Relaxed structures from a DFT study of these cases:
- Si on Zn's site with added H near the interface of amorphous Al2O3 on amorphous InGaZn4O7
- Si on Zn's site near the interface of amorphous Al2O3 on amorphous InGaZn4O7

They can include metastable forms and reference structures, such as a clean host or a free molecule. Learned potentials proposed many of the starting structures, and made any amorphous part.

A periodic cell (Al52Ga11In11O155SiZn43, charge +2), relaxed in r2SCAN:
273
Lattice="11 0 0 0 11 0 0 0 25.5228" pbc="T T T"
O 2.184 0.312 0.03
Al 3.622 1.351 0.042
Zn 3.564 4.378 0.041
Zn 0.555 1.323 0.198
O 5.519 3.893 0.174
O 8.558 7.751 0.2
Zn 2.297 6.927 0.323
Al 10.681 4.579 0.351
Zn 10.527 7.898 0.408
Zn 5.095 8.648 0.391
Ga 6.651 0.507 0.51
In 7.547 5.823 0.64
O 7.006 9.735 0.607
O 3.21 8.82 0.789
Zn 8.624 2.338 1.402
O 3.009 5.592 1.451
O 6.033 7.202 1.453
O 3.961 1.901 1.698
O 10.426 1.58 1.849
O 6.879 1.39 2.122
O 7.759 4.017 2.071
O 0.869 7.612 2.089
In 7.753 8.465 2.147
O 10.85 4.488 2.151
In 5.702 3.208 2.265
Zn 4.475 6.52 2.379
Zn 1.361 5.721 2.563
O 8.754 6.651 2.643
Zn 2.35 8.893 2.606
Zn 10.689 10.925 2.805
Ga 3.061 0.978 3.029
O 9.535 9.388 3.03
O 1.676 10.704 3.038
Zn 0.354 2.802 3.165
O 4.914 4.893 3.349
Zn 10.478 7.675 3.485
In 8.96 4.832 3.637
O 3.81 7.918 3.614
O 6.964 9.571 3.718
Zn 6.354 0.603 3.82
O 2.18 2.451 3.822
O 4.42 10.992 3.792
O 5.443 2.492 4.43
O 1.962 5.49 4.449
Zn 5.208 9.035 4.412
O 10.225 3.408 4.724
In 3.454 3.881 4.661
Ga 8.675 10.017 4.674
O 10.318 0.181 4.841
Zn 5.785 5.795 4.843
O 1.008 8.438 4.809
O 9.97 6.383 5.119
Zn 2.661 7.303 5.079
Zn 1.142 10.413 5.075
O 7.6 5.019 5.297
O 7.682 0.463 5.371
Zn 4.347 0.67 5.638
O 6.423 7.397 5.64
In 0.397 4.872 5.754
Zn 9.467 1.611 5.919
Ga 8.196 6.874 5.959
O 8.939 8.708 5.984
O 4.678 4.702 6.108
O 2.491 0.328 6.152
In 6.479 3.268 6.164
O 4.972 9.793 6.206
In 10.868 8.059 6.535
O 1.835 3.642 6.692
O 3.36 7.679 6.848
Zn 6.605 10.795 6.859
Zn 1.541 1.708 6.999
O 5.45 1.483 7.084
O 8.247 2.522 7.157
Zn 5.408 8.137 7.226
Zn 2.986 9.645 7.283
O 0.588 6.25 7.446
O 10.744 1.51 7.62
O 0.952 9.451 7.561
O 8.693 6.822 7.842
Zn 4.708 5.149 7.986
O 6.252 4.012 8.224
Zn 2.353 6.859 8.233
O 6.692 9.589 8.372
Ga 1.996 3.893 8.542
Zn 4.229 1.224 8.572
Zn 9.712 2.856 8.578
O 5.732 6.763 8.622
Zn 0.114 10.837 8.57
Zn 6.974 2.27 8.727
Zn 7.34 5.538 8.77
O 2.58 2.177 8.91
Zn 10.257 5.739 8.851
O 3.887 10.329 8.909
O 3.15 5.179 9.144
In 8.287 8.559 9.086
O 0.406 4.116 9.429
O 8.828 4.473 9.466
O 9.578 10.112 9.652
O 2.382 7.739 9.9
O 5.704 1.367 9.951
Zn 5.667 10.24 10.045
O 8.538 2 10.079
O 1.201 0.042 10.226
O 10.434 7.091 10.386
Zn 5.394 7.26 10.396
O 7.815 7.093 10.607
In 2.859 9.66 10.633
Ga 8.56 0.308 10.777
In 2.155 1.762 10.995
Ga 8.344 3.658 11.112
Ga 1.163 7.279 11.134
Zn 3.454 5.104 11.23
O 7.264 10.127 11.2
O 4.76 8.848 11.254
Ga 5.393 2.469 11.383
O 6.55 3.93 11.355
Zn 0.328 4.455 11.397
Zn 10.898 10.164 11.372
O 3.699 3.2 11.522
Si 9.171 6.91 11.499
O 3.49 0.332 11.781
O 9.498 5.295 11.89
O 4.916 6.154 11.942
O 1.119 8.863 12.035
O 0.586 2.678 12.052
O 1.673 5.752 12.063
O 9.664 0.316 12.256
O 9.319 8.177 12.54
O 8.477 2.735 12.827
Zn 6.424 5.32 12.815
Zn 7.603 9.415 12.95
Zn 4.676 7.844 13.002
O 5.671 1.575 13.08
Ga 10.155 1.959 13.107
Al 4.125 0.523 13.39
O 7.891 6.154 13.745
Zn 10.978 8.513 13.662
O 2.944 7.53 13.854
Zn 9.572 5.315 13.951
Ga 7.097 2.435 14.075
Zn 4.283 3.263 14.071
Al 1.978 6.053 14.082
O 6.293 8.284 14.09
O 3.175 1.672 14.211
Zn 1.543 2.695 14.177
O 2.69 4.412 14.222
O 0.219 1.225 14.345
O 6.129 4.037 14.325
O 0.194 6.654 14.253
O 4.202 9.972 14.306
O 10.511 3.735 14.366
O 7.211 10.558 14.541
O 1.182 9.603 14.773
Al 2.812 8.925 14.929
Al 7.497 7.298 15.04
Al 5.758 9.756 15.253
Al 0.346 10.984 15.514
O 7.809 1.865 15.68
O 9.007 7.835 15.82
Al 8.112 0.152 15.914
O 9.701 10.404 15.905
O 4.315 5.675 16.006
O 1.795 5.98 15.997
Al 10.727 3.752 16.105
Al 5.867 4.749 16.073
Al 0.172 6.696 16.089
O 1.465 3.232 16.249
O 4.548 3.224 16.152
Al 2.941 4.409 16.165
O 6.77 6.35 16.296
O 5.324 0.152 16.52
O 10.058 5.401 16.561
O 3.149 8.431 16.567
O 6.365 8.882 16.683
O 7.386 4.11 16.946
O 0.906 0.51 17.01
Al 9.708 8.966 16.959
Al 4.813 1.764 17.107
O 0.309 8.189 17.062
O 9.828 2.823 17.225
Al 3.501 6.463 17.432
Al 1.59 1.97 17.532
Al 7.947 2.478 17.506
Al 8.501 5.346 17.544
O 7.733 0.041 17.675
Al 6.401 7.453 17.829
Al 1.906 8.656 17.833
O 3.263 1.516 17.932
O 3.048 4.707 17.941
Al 6.083 10.246 17.966
O 6.148 2.318 18.184
O 5.002 6.548 18.456
O 7.77 6.591 18.584
O 2.401 7.191 18.617
O 9.455 9.428 18.658
O 2.201 10.041 18.837
O 1.066 2.919 18.918
O 8.761 1.896 19.099
Al 10.176 3.06 19.108
O 9.156 4.564 19.081
O 5.976 8.821 19.071
Al 8.941 0.138 19.245
O 5.084 0.13 19.306
Al 3.32 0.338 19.257
Al 2.494 4.165 19.503
Al 5.737 3.08 19.71
O 3.933 3.085 20.103
O 6.446 4.674 20.05
O 1.119 5.285 20.067
Al 5.182 5.912 20.099
O 0.715 8.407 20.132
Al 9.986 8.496 20.058
Al 8.182 5.611 20.161
O 10.665 0.251 20.257
Al 2.005 6.954 20.332
Al 1.172 10.138 20.425
O 9.342 6.977 20.473
O 7.746 10.79 20.549
O 3.555 5.564 20.641
Al 5.03 8.633 20.569
O 2.441 0.418 20.795
Al 6.097 0.331 20.851
O 10.512 3.028 20.948
O 3.297 8.331 20.972
O 5.906 2.054 21.14
O 5.849 7.151 21.192
Al 0.548 4.364 21.429
O 9.511 9.178 21.645
Al 10.735 1.426 21.672
O 5.289 9.978 21.659
Al 4.265 2.617 21.847
O 2.165 3.764 22.05
O 8.36 5.54 22.032
O 1.817 6.638 22.143
Al 9.022 7.292 22.196
Al 8.393 10.474 22.229
O 0.947 10.058 22.358
O 9.226 1.116 22.521
Al 3.273 5.331 22.512
Al 2.346 0.313 22.584
Al 2.96 8.071 22.747
O 3.961 1.14 22.78
O 4.706 4.076 22.813
O 1.058 1.605 22.946
O 6.832 0.313 23.006
O 10.777 4.81 22.979
O 7.627 7.929 23.02
Al 5.965 7.219 23.087
O 4.199 6.83 23.163
Al 8.948 4.572 23.347
O 10.422 7.492 23.297
O 7.546 3.372 23.406
Al 10.611 9.312 23.377
Al 5.068 10.565 23.39
O 3.252 9.846 23.5
Al 7.897 1.652 23.552
Al 0.807 6.354 23.661
Al 1.633 3.256 23.774
O 8.959 9.942 23.903
Al 6.032 4.211 23.996
O 2.278 5.093 24.102
O 5.756 8.869 24.11
O 6.52 5.877 24.213
O 1.927 7.867 24.23
Al 7.697 8.886 24.566
O 3.015 2.731 24.755
Al 2.121 9.567 25.023
O 5.052 0.412 25.098
O 0.391 3.154 25.12
O 9.068 4.731 25.137
O 0.295 9.551 25.094
O 8.027 1.477 25.284
O 0.351 6.142 25.44

A periodic cell (Al52Ga11In11O155SiZn43, charge +2), relaxed in r2SCAN:
273
Lattice="11 0 0 0 11 0 0 0 25.5228" pbc="T T T"
O 2.174 0.319 0.038
Zn 3.559 4.395 0.042
Al 3.614 1.355 0.059
Zn 0.552 1.336 0.225
O 5.519 3.913 0.175
O 8.548 7.75 0.195
Al 10.678 4.586 0.354
Zn 2.267 6.953 0.357
Zn 10.515 7.903 0.408
Zn 5.088 8.648 0.392
Ga 6.643 0.513 0.514
In 7.535 5.819 0.639
O 6.999 9.74 0.607
O 3.204 8.834 0.799
Zn 8.615 2.344 1.415
O 2.996 5.598 1.458
O 6.025 7.2 1.453
O 3.951 1.9 1.715
O 10.415 1.585 1.862
O 6.866 1.397 2.128
O 7.745 4.024 2.083
O 0.866 7.619 2.084
In 7.748 8.466 2.147
O 10.841 4.496 2.152
In 5.684 3.21 2.274
Zn 4.466 6.521 2.387
Zn 1.347 5.724 2.579
O 8.761 6.662 2.647
Zn 2.344 8.905 2.628
Zn 10.7 10.936 2.839
O 9.526 9.402 3.027
Ga 3.049 0.977 3.057
O 1.669 10.704 3.076
Zn 0.337 2.818 3.177
O 4.9 4.891 3.36
Zn 10.472 7.689 3.491
O 3.797 7.911 3.63
In 8.937 4.848 3.658
O 6.951 9.56 3.721
Zn 6.349 0.582 3.814
O 2.164 2.463 3.823
O 4.421 10.98 3.79
Zn 5.196 9.029 4.435
O 5.404 2.48 4.456
O 1.93 5.495 4.468
O 10.206 3.421 4.732
In 3.424 3.893 4.671
Ga 8.664 10.02 4.673
O 0.976 8.419 4.807
O 10.3 0.189 4.855
Zn 5.759 5.803 4.862
O 9.933 6.38 5.148
Zn 2.638 7.307 5.093
Zn 1.108 10.4 5.175
O 7.569 5.027 5.317
O 7.658 0.453 5.381
Zn 4.377 0.7 5.63
O 6.392 7.404 5.662
In 0.36 4.891 5.787
Zn 9.45 1.621 5.923
Ga 8.167 6.898 5.996
O 8.921 8.707 5.972
O 2.521 0.39 6.139
O 4.646 4.709 6.119
In 6.455 3.268 6.167
O 4.953 9.795 6.227
In 10.837 8.061 6.55
O 1.81 3.675 6.714
O 3.331 7.69 6.867
Zn 6.609 10.758 6.882
Zn 1.53 1.733 6.987
O 5.472 1.464 7.117
O 8.232 2.537 7.15
Zn 5.402 8.135 7.265
Zn 2.999 9.673 7.259
O 0.918 9.583 7.398
O 0.527 6.273 7.496
O 10.737 1.549 7.622
O 8.645 6.859 7.896
Zn 4.669 5.146 8
O 6.203 3.987 8.224
Zn 2.327 6.861 8.243
O 6.689 9.537 8.392
Zn 4.203 1.226 8.569
Zn 9.691 2.896 8.563
Ga 1.959 3.909 8.565
O 5.708 6.737 8.644
Zn 0.098 10.863 8.562
Zn 6.947 2.249 8.714
Zn 7.306 5.51 8.717
O 2.568 2.199 8.927
Zn 10.2 5.805 8.95
O 3.845 10.334 8.92
O 3.115 5.202 9.168
In 8.255 8.53 9.258
O 0.368 4.137 9.444
O 8.786 4.488 9.456
O 9.576 10.118 9.646
O 2.123 7.81 9.849
O 5.681 1.353 9.961
Zn 5.623 10.223 10.025
O 8.523 2.014 10.064
O 1.168 0.042 10.228
O 10.227 7.099 10.549
Zn 5.49 7.224 10.454
In 2.812 9.635 10.638
Ga 8.547 0.322 10.742
O 7.666 7.092 10.781
In 2.139 1.751 10.996
Ga 8.336 3.661 11.11
O 7.26 10.11 11.147
Zn 3.407 5.117 11.235
Ga 0.997 7.303 11.156
O 4.714 8.819 11.219
O 6.535 3.92 11.345
Ga 5.37 2.469 11.375
Zn 0.311 4.45 11.401
Zn 10.86 10.152 11.372
O 3.679 3.205 11.543
O 3.459 0.313 11.792
Si 8.956 6.868 11.789
O 9.477 5.194 11.907
O 4.87 6.147 11.975
O 0.58 2.672 12.071
O 1.634 5.782 12.055
O 1.085 8.878 12.082
O 9.615 0.309 12.252
O 9.283 8.298 12.611
O 8.451 2.704 12.826
Zn 6.38 5.295 12.782
Zn 7.643 9.529 12.945
Zn 4.66 7.872 12.989
O 5.634 1.596 13.094
Ga 10.134 1.937 13.103
Al 4.093 0.521 13.397
O 7.993 6.307 13.454
Zn 10.943 8.556 13.706
Zn 9.614 5.276 13.94
O 2.938 7.54 13.854
Zn 4.277 3.264 14.046
Al 1.969 6.061 14.043
O 6.306 8.328 14.048
Ga 7.087 2.423 14.076
O 3.159 1.668 14.236
Zn 1.531 2.685 14.155
O 2.682 4.416 14.198
O 0.173 6.65 14.223
O 0.216 1.197 14.324
O 6.173 4.072 14.309
O 4.194 9.972 14.313
O 10.477 3.686 14.385
O 7.202 10.613 14.538
O 1.18 9.598 14.824
Al 7.543 7.346 14.929
Al 2.81 8.917 14.942
Al 5.763 9.772 15.238
Al 0.339 10.993 15.53
O 7.795 1.886 15.697
O 9.048 7.842 15.749
Al 8.104 0.174 15.928
O 9.687 10.411 15.909
Al 5.872 4.771 16.045
O 4.314 5.684 15.98
O 1.785 5.987 15.964
O 4.564 3.233 16.115
Al 10.732 3.742 16.113
Al 2.937 4.425 16.136
O 6.8 6.363 16.146
Al 0.165 6.704 16.061
O 1.467 3.236 16.234
O 5.32 0.155 16.517
O 10.06 5.4 16.53
O 3.151 8.408 16.578
O 6.398 8.9 16.657
Al 9.702 8.961 16.946
O 0.872 0.542 17.026
O 7.374 4.137 16.955
Al 4.813 1.777 17.087
O 0.299 8.175 17.069
O 9.811 2.846 17.237
Al 3.505 6.479 17.407
Al 1.597 1.986 17.529
Al 7.929 2.496 17.514
Al 8.535 5.327 17.54
O 7.723 0.06 17.684
Al 6.413 7.456 17.77
Al 1.897 8.643 17.844
O 3.267 1.522 17.918
O 3.044 4.716 17.912
Al 6.079 10.254 17.963
O 6.136 2.332 18.177
O 5.031 6.526 18.401
O 7.783 6.598 18.512
O 2.416 7.185 18.62
O 9.444 9.438 18.642
O 2.199 10.046 18.821
O 1.067 2.939 18.907
O 5.953 8.812 19.037
O 8.749 1.912 19.107
Al 10.175 3.064 19.114
O 9.17 4.581 19.087
Al 8.932 0.151 19.242
Al 3.321 0.341 19.246
O 5.084 0.131 19.308
Al 2.495 4.184 19.482
Al 5.73 3.095 19.705
O 6.452 4.692 20.033
Al 9.979 8.516 20.048
O 3.929 3.104 20.086
O 1.122 5.29 20.069
Al 8.172 5.625 20.148
Al 5.185 5.929 20.068
O 0.71 8.411 20.11
O 10.659 0.256 20.247
Al 2.013 6.957 20.334
O 9.293 7.014 20.45
Al 1.17 10.144 20.415
O 7.74 10.794 20.547
O 3.561 5.58 20.623
Al 5.028 8.648 20.557
O 2.438 0.425 20.781
Al 6.094 0.346 20.86
O 10.522 3.026 20.945
O 3.294 8.344 20.968
O 5.896 2.071 21.133
O 5.852 7.162 21.168
Al 0.561 4.358 21.43
O 9.517 9.192 21.642
Al 10.735 1.424 21.674
O 5.29 9.982 21.658
Al 4.245 2.634 21.838
O 2.183 3.76 22.046
O 8.377 5.544 22.02
O 1.823 6.644 22.14
Al 9.018 7.299 22.187
Al 8.389 10.479 22.229
O 0.946 10.065 22.345
O 9.223 1.12 22.522
Al 3.281 5.339 22.506
Al 2.345 0.319 22.575
Al 2.962 8.079 22.748
O 3.958 1.148 22.764
O 4.708 4.086 22.805
O 1.06 1.611 22.941
O 6.826 0.326 22.998
O 10.786 4.805 22.977
O 7.624 7.941 23.008
O 4.205 6.839 23.148
Al 5.966 7.227 23.075
Al 8.952 4.578 23.344
O 10.427 7.493 23.279
O 7.547 3.379 23.401
Al 10.608 9.315 23.369
Al 5.062 10.575 23.39
O 3.247 9.857 23.499
Al 7.896 1.659 23.556
Al 0.814 6.358 23.661
Al 1.637 3.261 23.779
O 8.953 9.944 23.901
Al 6.031 4.217 23.992
O 2.28 5.095 24.094
O 5.754 8.875 24.109
O 6.524 5.883 24.198
O 1.936 7.868 24.233
Al 7.69 8.889 24.565
O 3.021 2.736 24.759
Al 2.118 9.573 25.027
O 5.044 0.423 25.097
O 0.395 3.161 25.126
O 9.065 4.734 25.136
O 0.292 9.547 25.082
O 8.017 1.486 25.288
O 0.344 6.148 25.434

A periodic cell (Al52Ga11In11O155SiZn43, charge +2), relaxed in r2SCAN:
273
Lattice="11 0 0 0 11 0 0 0 25.5228" pbc="T T T"
O 2.18 0.313 0.044
Zn 3.567 4.391 0.041
Al 3.62 1.349 0.054
Zn 0.555 1.326 0.227
O 5.531 3.915 0.173
O 8.551 7.733 0.2
Al 10.686 4.576 0.357
Zn 2.265 6.953 0.372
Zn 10.519 7.893 0.403
Zn 5.093 8.643 0.397
Ga 6.654 0.504 0.512
In 7.531 5.803 0.63
O 7.011 9.732 0.611
O 3.211 8.83 0.809
Zn 8.617 2.341 1.413
O 2.992 5.587 1.46
O 6.028 7.189 1.454
O 3.951 1.897 1.709
O 10.414 1.579 1.862
O 6.87 1.393 2.122
O 7.747 4.023 2.079
O 0.872 7.612 2.08
In 7.751 8.45 2.147
O 10.839 4.489 2.155
In 5.682 3.205 2.269
Zn 4.462 6.517 2.382
Zn 1.346 5.717 2.587
Zn 2.341 8.901 2.637
O 8.777 6.661 2.668
Zn 10.692 10.928 2.836
Ga 3.037 0.97 3.04
O 9.52 9.392 3.033
O 1.659 10.696 3.073
Zn 0.336 2.81 3.179
O 4.897 4.888 3.349
Zn 10.477 7.684 3.487
O 3.785 7.892 3.638
In 8.945 4.837 3.652
O 6.942 9.541 3.715
Zn 6.337 0.57 3.796
O 2.161 2.456 3.813
O 4.411 10.967 3.766
O 5.389 2.478 4.425
Zn 5.187 9.018 4.417
O 1.912 5.49 4.477
O 10.209 3.418 4.736
In 3.413 3.892 4.661
Ga 8.653 10.009 4.674
O 10.282 0.181 4.846
Zn 5.759 5.804 4.842
O 0.968 8.401 4.809
Zn 2.633 7.294 5.11
O 9.938 6.377 5.163
Zn 1.078 10.383 5.19
O 7.569 5.027 5.301
O 7.637 0.443 5.357
Zn 4.338 0.684 5.599
O 6.391 7.399 5.661
In 0.354 4.879 5.814
Zn 9.438 1.614 5.902
Ga 8.168 6.885 5.967
O 8.906 8.712 5.999
O 2.497 0.377 6.133
In 6.432 3.254 6.135
O 4.636 4.727 6.094
O 4.915 9.773 6.207
In 10.831 8.025 6.554
O 1.835 3.669 6.701
Zn 6.562 10.779 6.847
O 3.304 7.666 6.901
Zn 1.523 1.73 6.989
O 5.427 1.459 7.068
O 8.204 2.521 7.107
Zn 5.366 8.129 7.247
Zn 2.974 9.666 7.258
O 0.891 9.576 7.374
O 0.496 6.253 7.548
O 10.726 1.535 7.6
O 8.674 6.852 7.873
Zn 4.669 5.169 7.972
O 6.172 3.969 8.176
Zn 2.293 6.855 8.291
O 6.631 9.6 8.382
Zn 4.194 1.198 8.54
Zn 9.68 2.902 8.504
Ga 2.005 3.904 8.553
Zn 7.313 5.465 8.628
O 5.759 6.739 8.62
Zn 0.085 10.853 8.558
Zn 6.938 2.252 8.699
O 2.573 2.182 8.906
O 3.833 10.304 8.918
Zn 10.209 5.755 9.049
In 8.247 8.572 9.029
O 3.145 5.207 9.175
O 0.413 4.109 9.419
O 8.773 4.486 9.367
O 9.556 10.076 9.637
O 5.646 1.373 9.919
O 1.953 7.793 9.878
O 8.538 1.992 9.976
Zn 5.61 10.255 10.055
O 1.206 10.998 10.182
Zn 5.563 7.245 10.435
In 2.807 9.576 10.63
Ga 8.586 0.337 10.742
O 7.656 7.431 10.775
O 10.171 6.979 10.908
In 2.204 1.693 10.976
Ga 8.406 3.554 11.086
Zn 3.497 5.09 11.245
O 4.709 8.79 11.202
O 7.158 10.371 11.246
O 6.599 3.867 11.298
Ga 0.996 7.255 11.313
Ga 5.416 2.437 11.383
Zn 0.48 4.302 11.374
Zn 10.923 10.158 11.382
O 3.727 3.178 11.538
O 3.473 0.249 11.813
O 9.667 4.604 11.86
Si 8.839 7.3 11.881
O 4.977 6.14 11.959
O 1.727 5.726 12.082
O 1.102 8.876 12.149
O 9.751 0.398 12.151
O 0.769 2.581 12.182
Zn 6.462 5.21 12.726
O 9.241 8.66 12.699
O 8.375 2.477 12.853
Zn 4.721 7.858 12.988
Zn 7.559 9.763 12.985
O 5.595 1.605 13.134
Ga 10.155 1.986 13.133
O 8.183 6.414 13.22
Al 4.091 0.487 13.42
Zn 9.821 5.241 13.659
O 2.989 7.524 13.844
Zn 10.945 8.644 13.776
Al 2.026 6.034 14.029
O 6.386 8.357 14.032
Ga 7.094 2.365 14.138
Zn 4.307 3.204 14.055
O 0.199 6.677 14.14
Zn 1.569 2.617 14.161
O 2.744 4.386 14.206
O 3.179 1.598 14.323
O 6.254 4.083 14.299
O 4.231 9.935 14.331
O 0.18 1.177 14.377
O 10.462 3.648 14.398
O 7.173 10.694 14.621
Al 7.638 7.377 14.877
O 1.228 9.608 14.891
Al 2.846 8.887 14.953
Al 5.775 9.776 15.287
Al 0.355 0 15.586
O 9.156 7.828 15.698
O 7.788 1.894 15.792
O 1.773 5.973 15.905
O 9.695 10.398 15.947
Al 8.126 0.189 16.005
Al 5.917 4.786 16.018
O 4.346 5.687 15.978
O 6.868 6.367 16.045
Al 0.15 6.711 16
O 4.623 3.228 16.105
Al 10.75 3.75 16.11
Al 2.96 4.427 16.118
O 1.487 3.234 16.232
O 10.099 5.403 16.538
O 5.312 0.128 16.569
O 3.192 8.365 16.586
O 6.45 8.89 16.669
O 7.378 4.17 16.995
Al 9.739 8.94 16.964
O 0.854 0.557 17.09
Al 4.838 1.778 17.096
O 0.332 8.152 17.069
O 9.826 2.881 17.258
Al 3.556 6.477 17.413
Al 1.62 1.999 17.536
Al 7.939 2.537 17.55
Al 8.596 5.317 17.546
O 7.73 0.023 17.74
Al 6.452 7.452 17.765
Al 1.926 8.615 17.844
O 3.287 1.526 17.924
O 3.06 4.721 17.896
Al 6.089 10.244 18.001
O 6.154 2.329 18.202
O 5.086 6.495 18.388
O 7.832 6.607 18.479
O 2.462 7.172 18.633
O 9.47 9.421 18.652
O 2.225 10.025 18.816
O 1.095 2.95 18.916
O 5.951 8.79 19.043
O 8.773 1.905 19.113
Al 10.201 3.061 19.119
O 9.194 4.578 19.109
Al 3.335 0.332 19.243
O 5.095 0.119 19.339
Al 8.943 0.141 19.254
Al 2.512 4.188 19.468
Al 5.744 3.098 19.722
O 6.479 4.694 20.045
O 3.944 3.115 20.085
O 1.144 5.287 20.077
Al 5.208 5.928 20.071
O 0.729 8.396 20.113
Al 9.998 8.507 20.061
Al 8.189 5.619 20.154
O 10.672 0.24 20.256
Al 2.036 6.95 20.341
Al 1.188 10.131 20.411
O 9.29 7.016 20.458
O 3.582 5.585 20.625
Al 5.036 8.648 20.569
O 7.751 10.787 20.563
O 2.446 0.418 20.777
Al 6.107 0.348 20.889
O 10.544 3.013 20.949
O 3.304 8.344 20.979
O 5.899 2.074 21.15
O 5.864 7.161 21.175
Al 0.587 4.343 21.43
Al 10.748 1.411 21.677
O 9.537 9.185 21.655
O 5.304 9.973 21.675
Al 4.234 2.637 21.841
O 8.397 5.536 22.029
O 2.21 3.744 22.051
O 1.839 6.637 22.147
Al 9.028 7.291 22.197
Al 8.402 10.469 22.238
O 0.964 10.051 22.347
O 9.237 1.112 22.528
Al 3.297 5.337 22.511
Al 2.356 0.31 22.574
O 3.964 1.142 22.765
O 4.719 4.086 22.806
Al 2.971 8.076 22.757
O 1.071 1.601 22.945
O 6.836 0.323 23.001
O 10.81 4.787 22.979
O 7.634 7.937 23.012
Al 5.975 7.225 23.079
O 4.216 6.837 23.155
Al 8.973 4.564 23.344
O 10.439 7.481 23.287
O 7.56 3.373 23.401
Al 10.621 9.306 23.37
Al 5.069 10.567 23.399
O 3.258 9.851 23.51
Al 7.907 1.654 23.556
Al 0.829 6.347 23.666
Al 1.647 3.254 23.783
O 8.964 9.935 23.91
Al 6.043 4.211 23.986
O 2.291 5.088 24.096
O 5.765 8.868 24.118
O 6.533 5.878 24.196
O 1.946 7.861 24.242
Al 7.699 8.881 24.571
O 3.035 2.732 24.756
Al 2.126 9.568 25.033
O 5.052 0.416 25.1
O 0.408 3.152 25.133
O 9.075 4.723 25.136
O 0.3 9.54 25.086
O 8.027 1.48 25.287
O 0.352 6.138 25.437
